Relaxed structures from a DFT study of AlMe2(OiPr) adsorbed on Ru(0001), with a quarter layer of O in hcp hollows (2×2)

They can include metastable forms and reference structures, such as a clean host or a free molecule. Learned potentials proposed many of the starting structures, and made any amorphous part.

A slab (AlC5H13O5Ru64), relaxed in r2SCAN+rVV10 with the first 32 atoms held:
88
Lattice="10.788 0 0 -5.394 9.3427 0 0 0 31" pbc="T T F"
Ru 0 1.557 5
Ru 2.697 1.557 5
Ru 5.394 1.557 5
Ru 8.091 1.557 5
Ru -1.349 3.893 5
Ru 1.349 3.893 5
Ru 4.045 3.893 5
Ru 6.743 3.893 5
Ru -2.697 6.229 5
Ru 0 6.229 5
Ru 2.697 6.229 5
Ru 5.394 6.229 5
Ru -4.045 8.564 5
Ru -1.349 8.564 5
Ru 1.349 8.564 5
Ru 4.045 8.564 5
Ru 1.349 0.779 7.126
Ru 4.045 0.779 7.126
Ru 6.743 0.779 7.126
Ru 9.44 0.779 7.126
Ru 0 3.114 7.126
Ru 2.697 3.114 7.126
Ru 5.394 3.114 7.126
Ru 8.091 3.114 7.126
Ru -1.349 5.45 7.126
Ru 1.349 5.45 7.126
Ru 4.045 5.45 7.126
Ru 6.743 5.45 7.126
Ru -2.697 7.786 7.126
Ru 0 7.786 7.126
Ru 2.697 7.786 7.126
Ru 5.394 7.786 7.126
Ru 0.005 1.553 9.21
Ru 5.402 1.555 9.217
Ru -2.692 6.224 9.22
Ru 2.705 6.225 9.216
Ru 2.7 1.531 9.273
Ru 8.093 1.527 9.274
Ru -1.322 3.893 9.258
Ru 1.326 3.906 9.267
Ru 4.076 3.905 9.274
Ru 6.72 3.91 9.264
Ru 0.011 6.212 9.268
Ru 5.403 6.2 9.267
Ru -4.027 8.581 9.26
Ru -1.359 8.578 9.267
Ru 1.358 8.566 9.285
Ru 4.019 8.577 9.27
Ru 2.701 3.119 11.27
Ru 8.09 3.121 11.265
Ru -1.259 5.378 11.322
Ru 5.398 7.782 11.266
Ru -2.714 7.888 11.322
Ru 1.43 0.73 11.359
Ru 3.958 0.749 11.354
Ru 6.83 0.737 11.359
Ru 9.362 0.733 11.361
Ru -0.003 3.199 11.356
Ru 5.401 3.216 11.362
Ru 1.277 5.39 11.353
Ru 4.143 5.402 11.363
Ru 6.682 5.415 11.371
Ru -0.043 7.764 11.351
Ru 2.706 7.87 11.356
O 0.011 1.557 12.486
O 5.393 1.569 12.472
O 2.707 6.211 12.476
O -2.615 6.265 12.594
O -0.339 7.64 13.488
H 1.344 8.782 13.732
Al -1.769 6.68 14.199
C 0.608 8.293 14.386
H -0.275 4.567 14.495
H 4.72 0.68 14.602
H 1.78 6.491 14.626
H -1.98 4.183 14.711
H -3.164 8.808 14.692
C -1.213 4.939 14.922
H -4.08 7.338 15.008
C -3.092 7.801 15.116
C 5.312 0.01 15.224
C 1.323 7.264 15.241
H 6.068 0.603 15.745
H 2.107 7.757 15.82
H 0.632 6.794 15.945
H -1.086 4.959 16.01
H -0.732 8.9 15.975
H -2.915 7.914 16.19

A slab (AlC5H13O5Ru64), relaxed in r2SCAN+rVV10 with the first 32 atoms held:
88
Lattice="10.788 0 0 -5.394 9.3427 0 0 0 31" pbc="T T F"
Ru 0 1.557 5
Ru 2.697 1.557 5
Ru 5.394 1.557 5
Ru 8.091 1.557 5
Ru -1.349 3.893 5
Ru 1.349 3.893 5
Ru 4.045 3.893 5
Ru 6.743 3.893 5
Ru -2.697 6.229 5
Ru 0 6.229 5
Ru 2.697 6.229 5
Ru 5.394 6.229 5
Ru -4.045 8.564 5
Ru -1.349 8.564 5
Ru 1.349 8.564 5
Ru 4.045 8.564 5
Ru 1.349 0.779 7.126
Ru 4.045 0.779 7.126
Ru 6.743 0.779 7.126
Ru 9.44 0.779 7.126
Ru 0 3.114 7.126
Ru 2.697 3.114 7.126
Ru 5.394 3.114 7.126
Ru 8.091 3.114 7.126
Ru -1.349 5.45 7.126
Ru 1.349 5.45 7.126
Ru 4.045 5.45 7.126
Ru 6.743 5.45 7.126
Ru -2.697 7.786 7.126
Ru 0 7.786 7.126
Ru 2.697 7.786 7.126
Ru 5.394 7.786 7.126
Ru 0.007 1.563 9.237
Ru 5.396 1.553 9.211
Ru -2.684 6.224 9.225
Ru 2.698 6.225 9.213
Ru 4.018 8.566 9.243
Ru 2.698 1.53 9.268
Ru 8.089 1.537 9.264
Ru -1.323 3.891 9.286
Ru 1.329 3.906 9.257
Ru 4.074 3.903 9.271
Ru 6.737 3.9 9.282
Ru 0 6.2 9.255
Ru 5.4 6.197 9.267
Ru -4.014 8.574 9.259
Ru -1.378 8.582 9.265
Ru 1.373 8.576 9.263
Ru 6.807 0.721 11.347
Ru 9.344 0.693 11.305
Ru 2.697 3.114 11.274
Ru 8.106 3.094 11.349
Ru 5.383 3.203 11.345
Ru -1.265 5.435 11.349
Ru 1.296 5.452 11.315
Ru -0.005 7.794 11.257
Ru 5.393 7.792 11.252
Ru 1.425 0.714 11.356
Ru 3.96 0.735 11.359
Ru 4.14 5.405 11.352
Ru 6.664 5.421 11.353
Ru -2.701 7.885 11.367
Ru 2.697 7.884 11.352
Ru 0.037 3.257 11.451
O 5.385 1.549 12.487
O -2.692 6.235 12.491
O 2.732 6.25 12.485
O -0.076 1.424 12.592
H 7.26 3.489 13.131
H 2.701 3.314 13.422
O 0.009 3.75 13.638
C 7.963 2.925 13.801
H 1.302 5.299 13.934
Al -0.942 2.268 13.975
H 7.324 2.146 14.223
C 2.291 3.471 14.443
C 1.055 4.346 14.414
H 8.123 3.716 14.552
H 2.08 2.483 14.858
H 3.096 3.941 15.009
H 9.57 0.231 15.447
C 10.043 1.208 15.598
H -0.377 5.246 15.744
C 0.526 4.638 15.808
H 0.297 1.011 15.867
H 0.297 3.714 16.343
H 1.272 5.189 16.383
H 9.558 1.659 16.468

A slab (AlC5H13O5Ru64), relaxed in rev-vdW-DF2 with the first 32 atoms held:
88
Lattice="10.8452 0 0 -5.4226 9.3922 0 0 0 31.1643" pbc="T T F"
Ru 0 1.565 5.027
Ru 2.711 1.565 5.027
Ru 5.423 1.565 5.027
Ru 8.134 1.565 5.027
Ru -1.356 3.914 5.027
Ru 1.356 3.914 5.027
Ru 4.066 3.914 5.027
Ru 6.779 3.914 5.027
Ru -2.711 6.262 5.027
Ru 0 6.262 5.027
Ru 2.711 6.262 5.027
Ru 5.423 6.262 5.027
Ru -4.066 8.609 5.027
Ru -1.356 8.609 5.027
Ru 1.356 8.609 5.027
Ru 4.066 8.609 5.027
Ru 1.356 0.783 7.164
Ru 4.066 0.783 7.164
Ru 6.779 0.783 7.164
Ru 9.49 0.783 7.164
Ru 0 3.131 7.164
Ru 2.711 3.131 7.164
Ru 5.423 3.131 7.164
Ru 8.134 3.131 7.164
Ru -1.356 5.479 7.164
Ru 1.356 5.479 7.164
Ru 4.066 5.479 7.164
Ru 6.779 5.479 7.164
Ru -2.711 7.827 7.164
Ru 0 7.827 7.164
Ru 2.711 7.827 7.164
Ru 5.423 7.827 7.164
Ru 2.714 1.542 9.319
Ru 8.135 1.538 9.321
Ru 0.005 1.561 9.261
Ru 5.43 1.564 9.267
Ru -1.331 3.914 9.305
Ru 1.334 3.926 9.314
Ru 4.096 3.926 9.32
Ru 6.758 3.929 9.311
Ru 0.01 6.248 9.316
Ru 5.431 6.236 9.314
Ru -2.708 6.258 9.269
Ru 2.719 6.259 9.267
Ru -4.051 8.626 9.306
Ru -1.364 8.622 9.315
Ru 1.363 8.611 9.334
Ru 4.042 8.622 9.317
Ru 2.715 3.136 11.331
Ru 8.133 3.138 11.327
Ru 5.427 7.823 11.327
Ru 1.435 0.736 11.417
Ru 6.865 0.744 11.419
Ru 9.414 0.74 11.421
Ru 3.98 0.756 11.412
Ru -0.003 3.213 11.415
Ru 5.429 3.231 11.421
Ru -1.271 5.41 11.383
Ru 1.286 5.42 11.412
Ru 4.164 5.432 11.422
Ru 6.723 5.448 11.431
Ru -0.042 7.807 11.421
Ru -2.73 7.923 11.379
Ru 2.721 7.91 11.415
O 5.42 1.578 12.538
O 2.722 6.244 12.541
O 0.011 1.565 12.554
O -2.628 6.299 12.665
O -0.33 7.696 13.566
H 1.365 8.845 13.794
Al -1.8 6.768 14.289
C 0.634 8.348 14.462
H -0.367 4.612 14.63
H 4.788 0.71 14.699
H 1.815 6.533 14.682
H -3.179 8.947 14.692
H -2.083 4.311 14.973
H -4.133 7.49 15.039
C -1.269 5.047 15.092
C -3.132 7.943 15.146
C 5.376 0.018 15.314
C 1.37 7.318 15.306
H 6.147 0.6 15.843
H 2.179 7.819 15.86
H 0.697 6.852 16.042
H -0.703 8.957 16.071
H -1.075 5.134 16.174
H -2.957 8.078 16.225

A slab (AlC5H13O5Ru64), relaxed in vdW-DF2 with the first 32 atoms held:
88
Lattice="11.1785 0 0 -5.5893 9.6809 0 0 0 32.1222" pbc="T T F"
Ru 0 1.613 5.181
Ru 2.795 1.613 5.181
Ru 5.589 1.613 5.181
Ru 8.384 1.613 5.181
Ru -1.398 4.034 5.181
Ru 1.398 4.034 5.181
Ru 4.191 4.034 5.181
Ru 6.987 4.034 5.181
Ru -2.795 6.455 5.181
Ru 0 6.455 5.181
Ru 2.795 6.455 5.181
Ru 5.589 6.455 5.181
Ru -4.191 8.874 5.181
Ru -1.398 8.874 5.181
Ru 1.398 8.874 5.181
Ru 4.191 8.874 5.181
Ru 1.398 0.807 7.384
Ru 4.191 0.807 7.384
Ru 6.987 0.807 7.384
Ru 9.782 0.807 7.384
Ru 0 3.227 7.384
Ru 2.795 3.227 7.384
Ru 5.589 3.227 7.384
Ru 8.384 3.227 7.384
Ru -1.398 5.647 7.384
Ru 1.398 5.647 7.384
Ru 4.191 5.647 7.384
Ru 6.987 5.647 7.384
Ru -2.795 8.068 7.384
Ru 0 8.068 7.384
Ru 2.795 8.068 7.384
Ru 5.589 8.068 7.384
Ru 0.004 1.609 9.535
Ru 5.596 1.613 9.543
Ru -2.792 6.45 9.549
Ru 2.802 6.451 9.543
Ru 2.798 1.585 9.607
Ru 8.385 1.58 9.611
Ru -1.369 4.034 9.592
Ru 1.372 4.049 9.602
Ru 4.227 4.049 9.611
Ru 6.962 4.054 9.601
Ru 0.012 6.439 9.606
Ru 5.599 6.422 9.605
Ru -4.175 8.894 9.592
Ru -1.406 8.889 9.604
Ru 1.403 8.875 9.629
Ru 4.161 8.889 9.606
Ru 2.8 3.232 11.671
Ru 8.382 3.236 11.667
Ru -1.294 5.563 11.729
Ru 5.594 8.063 11.666
Ru -2.816 8.186 11.725
Ru 1.489 0.751 11.77
Ru 4.09 0.773 11.766
Ru 7.086 0.76 11.772
Ru 9.69 0.755 11.776
Ru -0.004 3.323 11.768
Ru 5.599 3.344 11.781
Ru 1.316 5.577 11.766
Ru 4.307 5.593 11.782
Ru 6.918 5.608 11.795
Ru -0.054 8.038 11.774
Ru 2.804 8.166 11.769
O 0.012 1.613 12.893
O 5.586 1.623 12.882
O 2.807 6.435 12.881
O -2.687 6.508 13.026
O -0.386 7.853 14.006
H 1.382 8.899 14.259
Al -1.913 6.96 14.695
C 0.632 8.455 14.92
H 5.089 0.621 15.142
H -0.605 4.727 15.106
H 1.707 6.572 15.139
H -3.222 9.193 15.104
H -2.321 4.54 15.471
H -4.227 7.787 15.459
C -1.47 5.228 15.555
C -3.211 8.193 15.551
C 1.314 7.372 15.767
C 0.013 9.573 15.769
H 6.399 0.409 16.311
H 2.15 7.821 16.311
H 0.627 6.944 16.499
H -0.691 9.175 16.503
H -1.261 5.34 16.624
H -3.018 8.319 16.622
